Relaxed point defects in LiGa2HgZnNaS6 (C2)

Each is one defect in a periodic cell, named by the atoms that it adds and removes. Nearby atoms may have rearranged, and its site needn't be the most stable one. Unless it was free, the lattice is the bulk crystal's, which may come from another functional.

S in place of one Zn atom (Ga8Hg4Li4Na4S25Zn3, charge +1, atomic moments summing to 0.7 μB), loosely relaxed in r2SCAN:
48
Lattice="-2.9213 -8.0559 5.625 2.9213 -8.0559 -5.625 11.6087 0 0.001" pbc="T T T"
S 7.196 -8.267 -4.15
S 12.852 -8.208 -4.17
Ga 11.718 -6.795 -2.894
Na 2.848 -9.728 -2.758
Ga 5.863 -7.064 -2.799
Hg 8.68 -4.031 -2.756
Hg 11.462 -12.131 -2.675
Na 8.862 -9.613 -2.59
S 1.328 -5.496 -1.467
S 9.953 -13.843 -1.423
S 4.303 -13.717 -1.409
S 4.543 -8.245 -1.431
S 7.11 -5.647 -1.401
S 10.392 -7.81 -1.199
S 4.392 -2.956 -1.168
S 1.504 -11.209 -1.076
S 7.266 -11.085 -1.1
S 10.16 -2.896 -1.102
Li 3.113 -6.741 -0.265
Li 5.797 -15.15 -0.007
Li 0.006 -15.12 -0.012
Ga 8.626 -12.576 -0.017
Ga 2.948 -12.533 0.038
Zn 5.797 -9.564 -0.004
Ga 5.805 -4.34 -0.011
Ga 11.604 -4.274 -0.006
Zn 2.984 -1.428 -0.003
Zn 8.628 -1.424 -0.007
S 0.029 -8.863 0.056
Li 8.524 -6.775 0.233
S 10.076 -11.228 1.021
S 4.316 -11.056 1.118
S 1.447 -2.902 1.088
S 1.286 -7.727 1.215
S 7.205 -2.948 1.151
S 1.637 -13.825 1.419
S 7.278 -13.766 1.433
S 7.068 -8.25 1.409
S 4.506 -5.638 1.391
S 10.276 -5.497 1.466
Na 2.729 -9.587 2.609
Hg 0.091 -12.089 2.656
Na 8.766 -9.741 2.729
Hg 2.929 -4.022 2.743
Ga 5.746 -7.073 2.775
Ga -0.101 -6.776 2.907
S 4.415 -8.262 4.141
S -1.233 -8.219 4.147

S in place of one Ga atom (Ga7Hg4Li4Na4S25Zn4, charge +3), loosely relaxed in r2SCAN:
48
Lattice="-2.9213 -8.0559 5.625 2.9213 -8.0559 -5.625 11.6087 0 0.001" pbc="T T T"
S 12.959 -8.111 -4.159
S 7.187 -8 -4.133
Na 3.041 -9.817 -3.023
Na 8.684 -9.723 -2.878
Ga 11.553 -7.031 -2.766
Ga 5.739 -6.921 -2.776
Hg 11.489 -11.921 -2.717
Hg 6.105 -12.552 -2.445
S 4.471 -8.205 -1.47
S 4.141 -13.677 -1.415
S 10.045 -13.619 -1.419
S 10.26 -8.201 -1.41
S 7.045 -5.594 -1.377
S 1.229 -5.655 -1.34
S 1.479 -10.907 -1.164
S 7.312 -10.947 -1.024
S 4.251 -2.863 -0.979
S 10.221 -3.483 -0.915
Zn 3.19 -0.925 -0.187
Li 8.64 -7.01 -0.051
Li 5.807 -14.9 -0.004
Li 11.608 -14.911 -0.004
Ga 2.832 -12.333 -0.03
Ga 8.78 -12.329 0.035
Zn -0.001 -9.43 0.002
Zn 5.802 -9.381 0.006
Li 2.966 -7.005 0.037
S 11.606 -4.511 -0.008
Ga 5.805 -4.219 0.003
Zn 8.422 -0.941 0.19
S 1.385 -3.486 0.9
S 4.304 -10.959 1.037
S 7.361 -2.874 0.993
S 10.138 -10.911 1.174
S 10.377 -5.649 1.327
S 7.472 -13.687 1.407
S 1.564 -13.624 1.422
S 1.354 -8.196 1.405
S 4.561 -5.598 1.38
S 7.141 -8.202 1.474
Hg 5.522 -12.561 2.456
Hg 0.131 -11.924 2.731
Ga 0.063 -7.017 2.754
Ga 5.872 -6.922 2.782
Na 2.921 -9.724 2.875
Na 8.579 -9.811 3.027
S 4.428 -8.012 4.133
S -1.336 -8.096 4.153

S in place of one Ga atom (Ga7Hg4Li4Na4S25Zn4, charge +1), loosely relaxed in r2SCAN:
48
Lattice="-2.9213 -8.0559 5.625 2.9213 -8.0559 -5.625 11.6087 0 0.001" pbc="T T T"
S 7.079 -8.184 -4.22
S 12.932 -8.133 -4.244
Na 8.713 -9.676 -2.824
Na 2.909 -9.623 -2.818
Ga 5.788 -6.983 -2.811
Ga 11.646 -6.984 -2.819
Hg 2.92 -4.227 -2.815
Hg 8.716 -4.025 -2.808
Hg 5.773 -12.147 -2.723
S 7.107 -5.614 -1.476
S 10.009 -13.617 -1.44
S 10.349 -8.188 -1.421
S 4.503 -8.141 -1.391
S 1.297 -5.647 -1.389
S 10.204 -2.843 -1.161
S 4.418 -13.617 -1.14
S 1.503 -11.026 -1.106
S 7.265 -10.963 -1.058
S 4.382 -3.022 -1.146
Zn 11.461 -9.7 -0.139
Li 8.616 -6.998 -0.14
Ga 11.556 -4.312 -0.067
Li 11.547 -14.902 -0.007
Ga 8.667 -12.415 0.007
Zn 5.8 -9.436 0.034
Li 2.963 -6.851 -0.011
Ga 5.843 -4.364 -0.004
Zn 8.706 -1.381 -0.025
Li 5.893 -15.039 0.13
Ga 2.971 -12.356 0.074
Zn 3.05 -1.648 0.139
S 10.133 -11.077 1.147
S 10.096 -5.581 1.144
S 1.408 -2.978 1.109
S 7.256 -2.925 1.063
S 4.305 -10.879 1.189
S 1.609 -13.705 1.378
S 7.08 -8.081 1.393
S 4.495 -5.564 1.439
S 7.405 -13.667 1.474
S 1.055 -8.196 1.492
Na 8.694 -9.584 2.714
Hg 8.749 -4.096 2.743
S -0.012 -7.053 2.791
Ga 5.794 -6.917 2.811
Na 2.862 -9.548 2.911
S -1.082 -8.2 4.077
S 4.514 -8.082 4.232

S in place of one Ga atom (Ga7Hg4Li4Na4S25Zn4, charge +2, atomic moments summing to 0.7 μB), loosely relaxed in r2SCAN:
48
Lattice="-2.9213 -8.0559 5.625 2.9213 -8.0559 -5.625 11.6087 0 0.001" pbc="T T T"
S 7.096 -8.102 -4.313
S 12.912 -8.182 -4.216
Na 8.685 -9.627 -2.915
Hg 5.876 -12.047 -2.793
Na 2.909 -9.678 -2.825
Ga 5.804 -7.003 -2.823
Ga 11.604 -7.003 -2.838
Hg 2.919 -4.165 -2.843
Hg 8.685 -4.118 -2.8
Hg 11.469 -12.031 -2.647
S 9.973 -13.679 -1.375
S 4.543 -8.208 -1.429
S 10.252 -8.137 -1.444
S 1.345 -5.698 -1.435
S 7.111 -5.676 -1.436
S 4.36 -13.434 -1.229
S 4.438 -3.023 -1.179
S 1.444 -10.94 -1.052
S 7.314 -10.935 -1.078
S 10.14 -3.065 -1.014
Zn 11.35 -9.615 -0.118
Li 3.045 -6.879 -0.1
Ga 0.12 -4.36 -0.071
Li 5.862 -14.979 0
Ga 8.653 -12.405 0.033
Zn 5.839 -9.442 0.037
Li 8.653 -6.985 -0.018
Ga 5.831 -4.419 -0.003
Zn 8.701 -1.431 0.02
Li 11.502 -14.891 0.082
Ga 2.886 -12.304 0.107
Zn 3.148 -1.631 0.105
S 7.272 -3.015 1.094
S 1.472 -2.911 1.054
S 10.077 -11.032 1.182
S 4.34 -10.913 1.183
S 1.056 -8.149 1.316
S 1.597 -13.702 1.397
S 7.376 -13.685 1.444
S 7.106 -8.125 1.445
S 4.483 -5.615 1.44
S 10.39 -5.657 1.462
S 0.029 -6.979 2.62
Na 2.824 -9.513 2.81
Ga 5.78 -6.975 2.827
Na 8.593 -9.691 2.888
S -1.109 -8.032 3.877
S 4.51 -8.169 4.233

Na in place of one S atom (Ga8Hg4Li4Na5S23Zn4, charge +1), relaxed in r2SCAN:
48
Lattice="-2.9213 -8.0559 5.625 2.9213 -8.0559 -5.625 11.6087 0 0.001" pbc="T T T"
S 7.025 -8.14 -4.259
S 12.945 -8.143 -4.253
Na 8.712 -9.547 -2.911
Na 3.209 -9.42 -2.925
Ga 11.633 -6.96 -2.869
Hg 5.799 -12.177 -2.718
Ga 5.455 -7.294 -2.74
Hg 8.651 -4.296 -2.679
S 10.129 -13.729 -1.52
S 10.353 -8.135 -1.461
S 7.007 -5.745 -1.47
S 1.25 -5.508 -1.535
S 4.205 -13.708 -1.445
S 1.637 -10.861 -1.253
S 7.43 -11.089 -1.183
S 10.143 -2.854 -1.201
S 4.357 -3.027 -1.124
Li 0.054 -15.058 -0.102
Ga 2.857 -12.411 -0.077
Zn 0.09 -9.437 -0.125
Li 8.701 -6.951 -0.105
Ga 5.87 -4.352 -0.065
Ga 11.507 -4.274 -0.1
Li 5.772 -15.015 0.035
Ga 8.871 -12.496 -0.046
Na 4.087 -8.014 -0.011
Zn 2.965 -1.449 -0.045
Zn 8.698 -1.39 0.001
Zn 6.221 -10.143 0.446
Li 2.199 -5.846 0.622
S 10.239 -10.991 0.986
S 1.496 -3.065 1.047
S 4.276 -11.015 1.129
S 7.256 -2.945 1.08
S 1.574 -13.702 1.267
S 6.963 -8.187 1.253
S 1.382 -8.05 1.295
S 10.295 -5.626 1.349
S 7.437 -13.647 1.357
S 4.551 -5.624 1.405
Hg 0.106 -12.181 2.666
Na 8.729 -9.627 2.662
Ga -0.005 -6.985 2.747
Ga 5.8 -6.999 2.837
Hg 8.799 -3.987 2.76
Na 2.807 -9.62 2.87
S -1.252 -8.233 4.108
S 4.486 -8.139 4.212

Na in place of one S atom (Ga8Hg4Li4Na5S23Zn4, charge +3), loosely relaxed in r2SCAN:
48
Lattice="-2.9213 -8.0559 5.625 2.9213 -8.0559 -5.625 11.6087 0 0.001" pbc="T T T"
S 13.009 -8.265 -4.228
S 7.1 -8.127 -4.25
Na 3.098 -9.863 -2.963
Na 8.805 -9.749 -3.006
Ga 11.688 -7.045 -2.908
Ga 5.855 -6.981 -2.764
Hg 5.831 -11.959 -2.712
Hg 11.737 -11.873 -2.665
S 10.359 -8.18 -1.529
S 4.448 -8.113 -1.465
S 1.418 -5.668 -1.494
S 7.014 -5.452 -1.542
S 4.259 -13.559 -1.427
S 9.882 -13.579 -1.361
S 10.29 -2.867 -1.215
S 7.249 -10.755 -1.093
S 1.552 -10.861 -1.009
Na 3.781 -4.333 -0.622
Li 9.059 -6.645 -0.316
Ga 0.131 -4.252 -0.155
Li 5.792 -14.959 -0.004
Li 11.466 -14.902 -0.041
Ga 2.996 -12.292 0.02
Ga 8.568 -12.28 -0.042
Zn 0.001 -9.341 0.004
Zn 5.729 -9.301 -0.001
Li 2.815 -7.227 0.108
Zn 8.806 -1.587 0.06
Zn 2.492 -0.793 0.104
Ga 6.473 -5.48 0.654
S 1.826 -2.942 0.768
S 9.99 -10.816 1.016
S 7.302 -3.376 1.11
S 4.378 -10.879 1.182
S 10.462 -5.406 1.342
S 7.425 -13.698 1.375
S 1.677 -13.646 1.399
S 6.998 -7.679 1.369
S 1.246 -8.252 1.59
S 4.358 -5.733 1.603
Hg -0.359 -12.524 2.131
Hg 5.984 -12.061 2.689
Na 8.599 -9.362 2.679
Ga 0.018 -6.788 2.758
Na 2.776 -9.862 3.013
Ga 5.613 -7.004 3.143
S -1.485 -7.828 4.087
S 4.432 -8.38 4.405

Na in place of one S atom (Ga8Hg4Li4Na5S23Zn4, charge -1), relaxed in r2SCAN:
48
Lattice="-2.9213 -8.0559 5.625 2.9213 -8.0559 -5.625 11.6087 0 0.001" pbc="T T T"
S 6.969 -8.41 -4.459
S 12.915 -8.168 -4.205
Na 8.74 -9.698 -2.912
Ga 5.843 -7.123 -2.915
Hg 11.614 -11.931 -2.815
Na 2.886 -9.704 -2.809
Ga 11.618 -6.989 -2.79
Hg 8.659 -4.27 -2.678
Hg 3.157 -3.199 -1.979
S 7.315 -6.065 -1.503
S 1.254 -5.553 -1.495
S 4.131 -13.71 -1.394
S 9.98 -13.63 -1.446
S 10.364 -8.275 -1.42
S 4.529 -8.245 -1.412
S 7.252 -11.066 -1.198
S 10.153 -2.974 -1.112
S 1.501 -11.032 -1.032
Na 5.44 -1.776 -0.898
Ga 5.608 -4.598 -0.455
Li 2.649 -6.925 -0.151
Zn 2.414 -1.379 -0.154
Zn 5.835 -9.627 -0.062
Li 5.767 -14.93 0.014
Ga 8.681 -12.394 0.014
Ga 11.539 -4.428 -0.029
Ga 2.858 -12.471 0.119
Zn 11.508 -9.626 0.079
Li 8.755 -7.182 0.078
Zn 8.708 -1.518 0.097
Li 11.504 -14.732 0.197
S 7.213 -3.117 0.987
S 10.198 -11.218 1.135
S 1.377 -3.056 1.122
S 4.371 -11.109 1.178
S 7.376 -13.725 1.407
S 4.416 -5.879 1.43
S 10.229 -5.642 1.411
S 7.019 -8.309 1.47
S 1.622 -13.624 1.629
S 1.145 -8.278 1.555
Na 3.711 -8.662 1.803
Hg 2.929 -4.292 2.748
Na 8.767 -9.783 2.777
Ga -0.14 -6.954 2.849
Ga 5.846 -6.978 2.878
S -1.651 -7.916 4.218
S 4.511 -8.185 4.304

Na in place of one S atom (Ga8Hg4Li4Na5S23Zn4, charge -3), loosely relaxed in r2SCAN:
48
Lattice="-2.9213 -8.0559 5.625 2.9213 -8.0559 -5.625 11.6087 0 0.001" pbc="T T T"
S 6.975 -8.39 -4.486
S 12.946 -8.088 -4.251
Ga 5.884 -7.071 -2.934
Hg 11.551 -11.944 -2.816
Na 2.805 -9.689 -2.775
Ga 11.677 -6.891 -2.823
Na 8.744 -9.405 -2.693
Hg 3.249 -3.183 -1.799
S 7.498 -6.008 -1.68
S 9.99 -13.657 -1.552
S 4.617 -8.296 -1.52
S 1.309 -5.519 -1.475
S 7.163 -11.151 -1.341
S 10.495 -8.147 -1.346
S 4.036 -13.677 -1.167
S 10.074 -2.946 -1.204
S 1.454 -11.015 -0.999
Ga 6.042 -4.276 -0.652
Ga 8.647 -12.349 -0.171
Zn 2.338 -1.16 -0.214
Li 5.788 -15.026 -0.128
Zn 5.92 -9.615 -0.114
Li 3.043 -7.004 -0.134
Ga 11.566 -4.285 -0.084
Zn 8.693 -1.334 -0.038
Zn 11.481 -9.66 0.139
Li 8.825 -7.063 0.059
Li 11.488 -14.577 0.2
Ga 2.809 -12.412 0.213
S 5.001 -5.665 1.003
S 1.266 -2.783 1.003
S 10.169 -11.313 1.078
S 7.238 -2.814 1.07
S 4.287 -10.894 1.156
S 7.405 -13.745 1.294
S 7.235 -8.398 1.364
S 10.272 -5.521 1.395
Na 4.017 -3.18 1.553
S 1.059 -8.422 1.697
S 1.58 -13.549 1.751
Hg 2.267 -5.516 1.876
Hg 5.815 -12.203 2.641
Ga 5.934 -7.002 2.591
Na 8.911 -9.839 2.82
Ga -0.108 -6.851 2.89
Na 2.811 -9.856 3.14
S 4.549 -8.107 4.053
S -1.745 -7.769 4.16

Na in place of one S atom (Ga8Hg4Li4Na5S23Zn4, charge +2, atomic moments summing to 0.6 μB), relaxed in r2SCAN:
48
Lattice="-2.9213 -8.0559 5.625 2.9213 -8.0559 -5.625 11.6087 0 0.001" pbc="T T T"
S 12.972 -8.254 -4.271
S 7.09 -8.199 -4.293
Na 8.809 -9.757 -2.992
Na 3.034 -9.785 -2.928
Ga 5.853 -6.958 -2.855
Ga 11.734 -6.976 -2.907
Hg 11.727 -11.958 -2.675
Hg 5.793 -11.948 -2.716
S 10.395 -8.177 -1.58
S 7.123 -5.564 -1.561
S 4.482 -8.084 -1.485
S 1.417 -5.614 -1.515
S 4.273 -13.598 -1.442
S 9.883 -13.617 -1.373
S 10.271 -2.898 -1.202
S 7.251 -10.796 -1.104
S 1.544 -10.905 -1.029
Na 3.761 -4.213 -0.451
Li 9.05 -6.778 -0.276
Ga 0.098 -4.331 -0.165
Li 5.806 -15.017 -0.025
Ga 3 -12.34 0.014
Ga 8.612 -12.299 -0.025
Zn 11.596 -9.35 -0.025
Zn 5.742 -9.316 -0.037
Li 2.77 -7.181 0.037
Li 11.475 -14.808 0.065
Zn 8.766 -1.613 0.054
Zn 2.466 -0.864 0.074
Ga 6.469 -5.519 0.602
S 1.696 -2.938 0.844
S 9.976 -10.789 0.965
S 7.268 -3.397 1.093
S 4.361 -10.866 1.15
S 10.42 -5.472 1.346
S 7.419 -13.693 1.355
S 1.676 -13.613 1.39
S 7.017 -7.71 1.361
S 1.249 -8.255 1.564
S 4.363 -5.76 1.587
Hg 0.063 -11.789 2.503
Hg 5.968 -12.031 2.658
Na 8.631 -9.402 2.708
Ga 0.009 -6.828 2.763
Na 2.67 -9.991 3.025
Ga 5.611 -7.03 3.122
S -1.516 -7.803 4.118
S 4.411 -8.437 4.332

Na in place of one S atom (Ga8Hg4Li4Na5S23Zn4, charge -2, atomic moments summing to 0.7 μB), relaxed in r2SCAN:
48
Lattice="-2.9213 -8.0559 5.625 2.9213 -8.0559 -5.625 11.6087 0 0.001" pbc="T T T"
S 6.96 -8.391 -4.498
S 12.943 -8.116 -4.255
Ga 5.829 -7.095 -2.958
Na 2.885 -9.732 -2.883
Hg 11.514 -11.906 -2.766
Ga 11.72 -6.87 -2.832
Na 8.724 -9.305 -2.636
Hg 3.185 -3.231 -1.956
S 7.448 -6.042 -1.68
S 9.969 -13.68 -1.571
S 4.549 -8.267 -1.522
S 1.351 -5.516 -1.455
S 7.155 -11.133 -1.364
S 10.512 -8.07 -1.342
S 3.966 -13.791 -1.168
S 10.069 -2.976 -1.141
S 1.492 -10.956 -1.043
Ga 5.981 -4.335 -0.715
Zn 2.397 -1.287 -0.251
Ga 8.679 -12.319 -0.19
Li 5.824 -15.046 -0.074
Zn 5.856 -9.601 -0.149
Ga 11.577 -4.329 -0.076
Li 2.878 -7.035 -0.021
Zn 8.661 -1.365 0.007
Li 11.488 -14.677 0.131
Zn -0.039 -9.538 0.111
Li 8.81 -7.033 0.086
Ga 2.783 -12.379 0.182
S 10.204 -11.202 1.007
S 4.795 -5.755 1.033
S 1.426 -2.972 1.03
S 7.188 -2.848 1.093
S 4.289 -10.938 1.155
S 7.45 -13.694 1.305
S 7.17 -8.371 1.334
S 10.269 -5.505 1.432
Na 4.346 -3.075 1.413
S 1.197 -8.186 1.593
S 1.557 -13.562 1.684
Hg 2.631 -5.152 2.483
Ga 5.859 -7.047 2.617
Hg 5.81 -12.228 2.682
Na 8.78 -9.896 2.755
Ga -0.184 -6.907 2.859
Na 2.739 -9.83 3.087
S 4.515 -8.157 4.091
S -1.744 -7.918 4.125

Na in place of one Hg atom (Ga8Hg3Li4Na5S24Zn4, charge -1), relaxed in r2SCAN:
48
Lattice="-2.9213 -8.0559 5.625 2.9213 -8.0559 -5.625 11.6087 0 0.001" pbc="T T T"
S 7.136 -8.144 -4.179
S 12.915 -8.111 -4.209
Na 8.718 -9.699 -2.822
Na 2.909 -9.629 -2.817
Ga 5.823 -6.927 -2.828
Ga 11.606 -6.923 -2.805
Na 2.918 -4.053 -2.819
Hg 8.719 -4.101 -2.809
Hg 11.67 -12.165 -2.74
S 10.295 -8.147 -1.456
S 4.214 -13.714 -1.441
S 9.992 -13.684 -1.419
S 4.517 -8.117 -1.424
S 1.267 -5.596 -1.424
S 7.12 -5.605 -1.389
S 7.187 -11.018 -1.166
S 1.504 -10.997 -1.079
S 10.155 -2.947 -1.086
S 4.437 -2.912 -1.026
Li 0.042 -14.979 0.012
Li 5.806 -15.024 -0.006
Ga 2.926 -12.438 0.005
Ga 8.678 -12.339 -0.041
Zn 5.791 -9.453 -0.031
Zn 11.529 -9.485 -0.024
Li 8.699 -6.97 -0.012
Li 2.856 -6.921 -0.027
Ga 11.583 -4.382 -0.01
Ga 5.828 -4.284 0.035
Zn 2.976 -1.43 0.019
Zn 8.718 -1.396 0.028
S 10.076 -10.975 1.021
S 4.36 -11.011 1.084
S 1.401 -2.948 1.077
S 7.331 -2.974 1.16
S 1.633 -13.661 1.409
S 7.386 -13.661 1.378
S 1.265 -8.195 1.381
S 7.083 -8.17 1.406
S 10.289 -5.659 1.43
S 4.516 -5.63 1.412
Hg 2.847 -4.109 2.746
Na 2.889 -9.673 2.808
Na 8.697 -9.675 2.805
Ga -0.011 -7.017 2.803
Ga 5.794 -6.977 2.81
S -1.282 -8.198 4.227
S 4.506 -8.172 4.212

Na in place of one Ga atom (Ga7Hg4Li4Na5S24Zn4, charge -2), loosely relaxed in r2SCAN:
48
Lattice="-2.9213 -8.0559 5.625 2.9213 -8.0559 -5.625 11.6087 0 0.001" pbc="T T T"
S 12.836 -8.242 -4.36
S 7.266 -8.039 -4.186
Na 2.893 -9.593 -2.874
Ga 11.723 -7.015 -2.864
Hg 5.848 -11.935 -2.786
Na 8.736 -9.652 -2.764
Ga 5.866 -6.928 -2.83
Hg 2.891 -4.163 -2.722
S 1.573 -5.9 -1.578
S 4.173 -13.646 -1.483
S 4.586 -8.171 -1.456
S 9.991 -13.675 -1.381
S 10.361 -8.129 -1.425
S 7.123 -5.586 -1.424
S 10.043 -2.806 -1.17
S 1.433 -10.977 -1.143
S 4.422 -2.932 -1.115
S 7.327 -10.996 -1.011
Zn 8.573 -1.406 -0.161
Ga 2.864 -12.413 -0.082
Li 11.609 -15.07 -0.006
Li 5.801 -14.821 -0.005
Zn 5.798 -9.472 0
Zn 0 -9.442 0.003
Li 2.966 -7.016 -0.002
Li 8.632 -7.016 -0.01
Na 11.598 -4.562 0.015
Ga 5.808 -4.342 0.004
Ga 8.744 -12.413 0.083
Zn 3.041 -1.409 0.161
S 4.294 -11.011 1.016
S 10.194 -10.999 1.145
S 7.208 -2.944 1.12
S 1.584 -2.825 1.169
S 1.618 -13.678 1.379
S 7.017 -8.172 1.447
S 1.248 -8.127 1.428
S 4.486 -5.59 1.421
S 7.433 -13.654 1.477
S 10.014 -5.919 1.59
Hg 5.786 -11.944 2.796
Na 2.88 -9.648 2.755
Na 8.728 -9.593 2.846
Ga 5.747 -6.928 2.828
Hg 8.736 -4.157 2.751
Ga -0.115 -7.017 2.867
S 4.347 -8.037 4.185
S -1.226 -8.253 4.359

Na in place of one Ga atom (Ga7Hg4Li4Na5S24Zn4, charge -1, atomic moments summing to 0.7 μB), loosely relaxed in r2SCAN:
48
Lattice="-2.9213 -8.0559 5.625 2.9213 -8.0559 -5.625 11.6087 0 0.001" pbc="T T T"
S 12.864 -8.262 -4.337
S 7.253 -8.091 -4.162
Na 2.956 -9.719 -2.965
Ga 11.745 -7.017 -2.857
Hg 5.846 -11.898 -2.77
Na 8.804 -9.677 -2.786
Ga 5.833 -6.987 -2.834
Hg 2.909 -4.147 -2.749
Hg 8.611 -4.077 -2.737
S 1.583 -5.869 -1.581
S 4.183 -13.608 -1.477
S 4.529 -8.21 -1.458
S 9.97 -13.666 -1.351
S 10.373 -8.112 -1.417
S 7.098 -5.675 -1.378
S 9.99 -2.605 -1.379
S 1.467 -10.953 -1.137
S 4.465 -2.932 -1.144
S 7.322 -10.957 -1.014
Na 11.43 -4.529 -0.15
Ga 2.861 -12.408 -0.059
Zn 8.542 -1.361 -0.131
Li 0.001 -15.053 0.01
Zn 5.74 -9.502 0.011
Zn 0.034 -9.421 -0.008
Li 8.642 -7.078 0.025
Li 2.952 -6.997 0.017
Ga 5.816 -4.331 0.019
Li 5.755 -14.79 0.056
Ga 8.724 -12.382 0.104
Zn 3.069 -1.43 0.117
S 1.637 -2.966 1.03
S 4.311 -11.051 1.059
S 10.217 -10.984 1.12
S 7.286 -2.983 1.099
S 1.622 -13.69 1.394
S 1.266 -8.114 1.435
S 4.489 -5.58 1.433
S 7.44 -13.643 1.507
S 6.921 -8.19 1.497
S 10.01 -5.914 1.589
Na 2.916 -9.62 2.748
Na 8.858 -9.463 2.761
Hg 8.758 -4.187 2.834
Ga -0.077 -6.982 2.865
Ga 5.696 -6.901 2.902
S 4.293 -7.996 4.251
S -1.194 -8.199 4.382

Li in place of one S atom (Ga8Hg4Li5Na4S23Zn4, charge +1), loosely relaxed in r2SCAN:
48
Lattice="-2.9213 -8.0559 5.625 2.9213 -8.0559 -5.625 11.6087 0 0.001" pbc="T T T"
S 7.137 -8.263 -4.362
S 12.88 -8.154 -4.231
Na 2.918 -9.663 -2.867
Na 8.762 -9.708 -2.853
Ga 5.906 -7.018 -2.932
Ga 11.634 -7.003 -2.749
Hg 6.003 -12.171 -2.58
Hg 3.833 -4.082 -2.319
S 7.231 -5.714 -1.551
S 4.213 -13.627 -1.461
S 9.947 -13.571 -1.48
S 4.569 -8.151 -1.514
S 10.34 -8.215 -1.366
S 1.332 -5.591 -1.373
S 1.42 -10.982 -1.185
S 10.165 -2.849 -1.176
S 7.364 -10.907 -0.949
Ga 5.785 -4.485 -0.281
Ga 2.885 -12.326 -0.07
Ga 11.56 -4.268 -0.09
Zn 8.667 -1.365 -0.058
Li 5.823 -14.927 -0.011
Li 11.455 -14.819 0.02
Zn 5.767 -9.402 0.022
Li 2.805 -7.258 -0.007
Li 8.752 -6.964 -0.008
Zn 11.543 -9.589 0.093
Li 2.905 -4.441 0.062
Zn 2.458 -0.996 0.095
Ga 8.825 -12.349 0.157
S 7.103 -2.975 0.855
S 1.532 -2.921 1.046
S 4.249 -10.903 1.117
S 1.677 -13.703 1.338
S 10.412 -11.233 1.319
S 4.458 -5.628 1.311
S 7.081 -8.098 1.4
S 10.301 -5.539 1.354
S 7.44 -13.68 1.461
S 1.232 -8.282 1.549
Hg 5.833 -12.071 2.701
Na 8.771 -9.688 2.659
Hg 8.61 -4.042 2.688
Ga 5.807 -6.959 2.821
Ga -0.039 -6.892 2.759
Na 2.789 -9.77 3.1
S -1.521 -7.937 4.114
S 4.451 -8.088 4.181

Li in place of one S atom (Ga8Hg4Li5Na4S23Zn4, charge +3), loosely relaxed in r2SCAN:
48
Lattice="-2.9213 -8.0559 5.625 2.9213 -8.0559 -5.625 11.6087 0 0.001" pbc="T T T"
S 7.12 -8.174 -4.303
S 13.006 -8.211 -4.289
Na 3.03 -9.796 -2.955
Na 8.818 -9.773 -3.009
Ga 11.687 -7.052 -2.916
Ga 5.901 -7 -2.815
Hg 5.818 -11.904 -2.655
Hg 11.732 -11.91 -2.722
S 7.223 -5.612 -1.593
S 10.417 -8.232 -1.523
S 4.483 -8.111 -1.506
S 4.282 -13.559 -1.425
S 9.878 -13.536 -1.398
S 1.414 -5.667 -1.436
S 10.304 -2.83 -1.247
S 7.28 -10.738 -1.053
S 1.541 -10.895 -1.04
Li 9.06 -6.79 -0.257
Li 3.183 -4.481 -0.174
Li 11.486 -14.839 -0.066
Ga 11.676 -4.24 -0.145
Li 5.829 -14.964 -0.01
Ga 3.012 -12.275 0.007
Ga 8.608 -12.271 -0.002
Zn 0.056 -9.37 0.036
Zn 5.735 -9.28 -0.002
Zn 8.79 -1.538 0
Li 2.886 -7.29 0.126
Zn 2.498 -0.811 0.064
Ga 6.468 -5.407 0.519
S 1.745 -2.91 0.818
S 7.32 -3.324 1.033
S 10.057 -10.847 1.066
S 4.349 -10.826 1.181
S 6.988 -7.623 1.33
S 10.447 -5.452 1.334
S 7.439 -13.674 1.401
S 1.72 -13.624 1.41
S 4.372 -5.63 1.5
S 1.304 -8.281 1.628
Hg -0.298 -12.53 2.258
Na 8.596 -9.331 2.621
Hg 5.948 -12.016 2.676
Ga 0.052 -6.803 2.755
Na 2.72 -10.002 3.134
Ga 5.615 -6.942 3.081
S -1.481 -7.821 4.066
S 4.427 -8.339 4.308

Li in place of one S atom (Ga8Hg4Li5Na4S23Zn4, charge -1), relaxed in r2SCAN:
48
Lattice="-2.9213 -8.0559 5.625 2.9213 -8.0559 -5.625 11.6087 0 0.001" pbc="T T T"
S 7.002 -8.296 -4.408
S 13.006 -8.12 -4.247
Na 2.993 -9.705 -2.898
Na 8.731 -9.667 -2.94
Ga 5.868 -6.981 -2.92
Hg 11.652 -12.009 -2.768
Ga 11.717 -6.957 -2.822
Hg 8.74 -4.181 -2.806
S 9.926 -13.632 -1.509
S 4.55 -8.158 -1.488
S 10.398 -8.197 -1.484
S 7.341 -5.875 -1.51
S 4.165 -13.699 -1.363
S 1.377 -5.618 -1.397
S 10.233 -2.943 -1.151
S 1.56 -10.963 -1.08
S 7.247 -10.945 -1.134
Ga 5.87 -4.222 -0.452
Li 3.204 -4.343 -0.152
Ga 8.69 -12.356 -0.053
Ga 11.607 -4.389 -0.057
Zn 2.52 -1.255 -0.136
Li 5.812 -15.063 -0.006
Zn 11.572 -9.521 -0.005
Zn 5.774 -9.44 -0.014
Li 2.824 -7.215 0.036
Li 8.806 -7.053 0.011
Zn 8.766 -1.437 0.035
Ga 2.915 -12.375 0.11
Li -0.073 -14.63 0.153
S 10.183 -11.09 1.026
S 7.349 -3.015 1.048
S 1.545 -3.072 1.07
S 4.365 -10.946 1.174
S 7.45 -13.696 1.38
S 7.074 -8.158 1.391
S 4.419 -5.754 1.37
S 10.309 -5.604 1.396
S 1.642 -13.485 1.61
S 1.208 -8.29 1.573
Na 8.734 -9.661 2.715
Ga 5.742 -7.023 2.797
Ga -0.086 -6.932 2.83
Hg 3.032 -4.364 2.955
Na 2.781 -9.901 3.098
Hg 0.041 -10.93 3.345
S 4.495 -8.242 4.227
S -1.613 -7.858 4.206
